Relaxed crystal structures

Bi2PdHfO6 (R-3m), relaxed in r2SCAN+rVV10:
{"group": "R-3m", "cell": {"a": 3.719, "c": 36.225}, "sites": [["Bi", "6c", 0, 0, 0.2485], ["Pd", "3a", 0, 0, 0], ["Hf", "3b", 0, 0, 0.5], ["O", "6c", 0, 0, 0.0529], ["O", "6c", 0, 0, 0.1851], ["O", "6c", 0, 0, 0.4405]]}

Bi2PdHfO6 (P1), relaxed in r2SCAN+rVV10:
{"group": "P1", "cell": {"a": 5.462, "b": 5.641, "c": 6.037, "alpha": 60.09, "beta": 68.89, "gamma": 89.94}, "sites": [["Hf", "1a", 0.99, 0.007, 0.022], ["Pd", "1a", 0.4974, 0.5111, -0.004], ["Bi", "1a", 0.1707, 0.7855, 0.6157], ["Bi", "1a", 0.6931, 0.2956, 0.5884], ["O", "1a", 0.2198, 0.3464, 0.9321], ["O", "1a", 0.8229, 0.671, 0.0057], ["O", "1a", 0.6684, 0.1898, 0.0032], ["O", "1a", 0.3401, 0.863, 0.8924], ["O", "1a", 0.8709, 0.7444, 0.4374], ["O", "1a", 0.0732, 0.1904, 0.579]]}

Bi2PdHfO6 (P1), relaxed in r2SCAN+rVV10:
{"group": "P1", "cell": {"a": 7.134, "b": 7.565, "c": 7.459, "alpha": 60.03, "beta": 61.81, "gamma": 90.68}, "sites": [["Hf", "1a", 0, 0, 0], ["Hf", "1a", -0.0021, 0.5027, 0.0026], ["Pd", "1a", 0.0102, 0.0105, 0.49], ["Pd", "1a", 0.4952, 0.0018, 0.4916], ["Bi", "1a", 0.5297, 0.5131, 0.0015], ["Bi", "1a", 0.4693, -0.012, -0.0053], ["Bi", "1a", 0.5011, 0.5474, 0.5105], ["Bi", "1a", 0.9885, 0.442, 0.5317], ["O", "1a", 0.3469, 0.5961, 0.3128], ["O", "1a", 0.5723, 0.3163, 0.8654], ["O", "1a", 0.0735, 0.3342, 0.8345], ["O", "1a", 0.914, 0.6764, 0.1524], ["O", "1a", 0.1155, 0.9544, 0.2248], ["O", "1a", 0.6502, 0.917, 0.2529], ["O", "1a", 0.096, 0.3338, 0.2505], ["O", "1a", 0.6553, 0.3227, 0.2302], ["O", "1a", 0.9202, 0.0858, 0.7362], ["O", "1a", 0.3358, 0.0633, 0.7515], ["O", "1a", 0.9082, 0.6865, 0.7496], ["O", "1a", 0.3396, 0.681, 0.7368]]}

Bi2PdHfO6 (Ima2), relaxed in r2SCAN+rVV10:
{"group": "Ima2", "cell": {"a": 10.593, "b": 7.789, "c": 7.161}, "sites": [["Bi", "4a", 0, 0, 0], ["Bi", "4b", 0.25, 0.1873, 0.2985], ["Pd", "4b", 0.25, 0.7462, 0.7854], ["Hf", "4a", 0, 0, 0.5338], ["O", "8c", 0.0988, 0.2341, 0.5167], ["O", "8c", 0.1148, 0.5739, 0.2534], ["O", "8c", 0.1262, 0.5548, 0.8147]]}

Bi2PdHfO6 (Pmna), relaxed in r2SCAN+rVV10:
{"group": "Pmna", "cell": {"a": 5.288, "b": 9.875, "c": 5.168}, "sites": [["Pd", "2a", 0, 0, 0], ["Hf", "2d", 0, 0.5, 0], ["Bi", "4h", 0, 0.235, 0.5003], ["O", "4g", 0.25, 0.0817, 0.25], ["O", "4g", 0.25, 0.3574, 0.25], ["O", "4g", 0.25, 0.6101, 0.25]]}

Bi2PdHfO6 (Pc), relaxed in r2SCAN+rVV10:
{"group": "Pc", "cell": {"a": 10.311, "b": 5.021, "c": 5.453, "beta": 93.26}, "sites": [["Bi", "2a", 0, 0.2405, 0], ["Bi", "2a", 0.4596, 0.2541, 0.0362], ["Pd", "2a", 0.2302, 0.2513, 0.5702], ["Hf", "2a", 0.7221, 0.2505, 0.6007], ["O", "2a", 0.1495, 0.0039, 0.3134], ["O", "2a", 0.3113, 0.4782, 0.3171], ["O", "2a", 0.5421, 0.3986, 0.6903], ["O", "2a", 0.6436, 0.0734, 0.2929], ["O", "2a", 0.7927, 0.4207, 0.9335], ["O", "2a", 0.9131, 0.1008, 0.6411]]}

Bi2PdHfO6 (P21/c), relaxed in r2SCAN+rVV10:
{"group": "P2_1/c", "cell": {"a": 10.5, "b": 4.897, "c": 5.576, "beta": 94.29}, "sites": [["Pd", "2a", 0, 0, 0], ["Hf", "2b", 0.5, 0, 0], ["Bi", "4e", 0.2251, 0.0083, 0.6175], ["O", "4e", 0.0798, 0.2157, 0.2837], ["O", "4e", 0.3101, 0.1489, 0.9727], ["O", "4e", 0.43, 0.8272, 0.6823]]}

Bi2PdO4 (P21/c), relaxed in r2SCAN+rVV10:
{"group": "P2_1/c", "cell": {"a": 8.53, "b": 4.82, "c": 5.371, "beta": 107.96}, "sites": [["Pd", "2a", 0, 0, 0], ["Bi", "4e", 0.3043, 0.016, 0.7198], ["O", "4e", 0.1115, 0.2275, 0.32], ["O", "4e", 0.4044, 0.1067, 0.1395]]}

Bi2PdHfO6 (P21/c), relaxed in r2SCAN+rVV10:
{"group": "P2_1/c", "cell": {"a": 41.879, "b": 5.08, "c": 5.317, "beta": 91.92}, "sites": [["Bi", "4e", 0.0376, 0.9748, 0.1983], ["Bi", "4e", 0.1526, 0.0252, 0.361], ["Bi", "4e", 0.2279, 0.9749, 0.7575], ["Bi", "4e", 0.3419, 0.0201, 0.9222], ["Pd", "4e", 0.0951, 0, 0.7797], ["Pd", "4e", 0.2853, -0.0002, 0.3429], ["Hf", "4e", 0.4125, 0.9597, 0.2925], ["Hf", "4e", 0.4667, 0.0396, 0.8277], ["O", "4e", 0.018, 0.8843, 0.8209], ["O", "4e", 0.075, 0.7685, 0.5103], ["O", "4e", 0.1153, 0.2315, 0.049], ["O", "4e", 0.1722, 0.1157, 0.7385], ["O", "4e", 0.2083, 0.8841, 0.3801], ["O", "4e", 0.2652, 0.7717, 0.0706], ["O", "4e", 0.3053, 0.2248, 0.6179], ["O", "4e", 0.3655, 0.1385, 0.287], ["O", "4e", 0.391, 0.8501, 0.9446], ["O", "4e", 0.4328, 0.2373, 0.5462], ["O", "4e", 0.4467, 0.7531, 0.5826], ["O", "4e", 0.4916, 0.1716, 0.1601]]}

Bi2PdHfO6 (P21/c), relaxed in r2SCAN+rVV10:
{"group": "P2_1/c", "cell": {"a": 41.458, "b": 5.097, "c": 5.296, "beta": 88.54}, "sites": [["Bi", "4e", 0.038, 0.9744, 0.1817], ["Bi", "4e", 0.1542, 0.0255, 0.2881], ["Bi", "4e", 0.2301, 0.9745, 0.6506], ["Bi", "4e", 0.3445, 0.0118, 0.7662], ["Pd", "4e", 0.0961, 0, 0.7349], ["Pd", "4e", 0.288, 0.0002, 0.2166], ["Hf", "4e", 0.4115, 0.959, 0.1936], ["Hf", "4e", 0.4663, 0.0409, 0.6686], ["O", "4e", 0.0183, 0.8848, 0.8114], ["O", "4e", 0.0758, 0.7678, 0.4753], ["O", "4e", 0.1164, 0.2322, 0.9946], ["O", "4e", 0.1739, 0.1154, 0.6584], ["O", "4e", 0.2104, 0.884, 0.2809], ["O", "4e", 0.2677, 0.7766, 0.9478], ["O", "4e", 0.308, 0.2155, 0.4884], ["O", "4e", 0.3679, 0.1475, 0.1207], ["O", "4e", 0.3868, 0.8344, 0.52], ["O", "4e", 0.4324, 0.2436, 0.9405], ["O", "4e", 0.4456, 0.7597, 0.9214], ["O", "4e", 0.4914, 0.1663, 0.3339]]}

Bi2PdHfO6 (P21/c), relaxed in r2SCAN+rVV10:
{"group": "P2_1/c", "cell": {"a": 10.139, "b": 5.051, "c": 5.36, "beta": 87.31}, "sites": [["Pd", "2a", 0, 0, 0], ["Hf", "2b", 0.5, 0, 0], ["Bi", "4e", 0.2305, 0.0051, 0.5543], ["O", "4e", 0.0816, 0.2086, 0.2741], ["O", "4e", 0.3154, 0.1452, 0.9116], ["O", "4e", 0.4215, 0.8337, 0.3262]]}

Bi2PdHfO6 (P21/c), relaxed in r2SCAN:
{"group": "P2_1/c", "cell": {"a": 41.446, "b": 5.135, "c": 5.31, "beta": 88.82}, "sites": [["Bi", "4e", 0.0383, 0.9712, 0.8063], ["Bi", "4e", 0.155, 0.027, 0.6594], ["Bi", "4e", 0.2293, 0.973, 0.1472], ["Bi", "4e", 0.3443, 0.0149, 0.2594], ["Pd", "4e", 0.0968, -0.0002, 0.2291], ["Pd", "4e", 0.2873, 0.0004, 0.7091], ["Hf", "4e", 0.4114, 0.9579, 0.6899], ["Hf", "4e", 0.4663, 0.0415, 0.1676], ["O", "4e", 0.0183, 0.8814, 0.1795], ["O", "4e", 0.0764, 0.768, 0.4968], ["O", "4e", 0.1172, 0.2298, 0.9611], ["O", "4e", 0.1756, 0.1204, 0.2869], ["O", "4e", 0.2087, 0.8794, 0.7811], ["O", "4e", 0.2671, 0.7776, 0.4398], ["O", "4e", 0.3075, 0.217, 0.981], ["O", "4e", 0.3678, 0.1477, 0.6146], ["O", "4e", 0.3866, 0.8326, 0.0142], ["O", "4e", 0.4324, 0.2438, 0.4389], ["O", "4e", 0.4455, 0.7599, 0.4184], ["O", "4e", 0.4915, 0.1682, 0.8356]]}

Bi2PdHfO6 (P21/c), relaxed in r2SCAN:
{"group": "P2_1/c", "cell": {"a": 10.542, "b": 4.939, "c": 5.601, "beta": 94.46}, "sites": [["Pd", "2a", 0, 0, 0], ["Hf", "2b", 0.5, 0, 0], ["Bi", "4e", 0.2258, 0.0111, 0.6166], ["O", "4e", 0.0796, 0.2192, 0.2816], ["O", "4e", 0.3114, 0.1526, 0.9683], ["O", "4e", 0.4295, 0.8212, 0.6864]]}
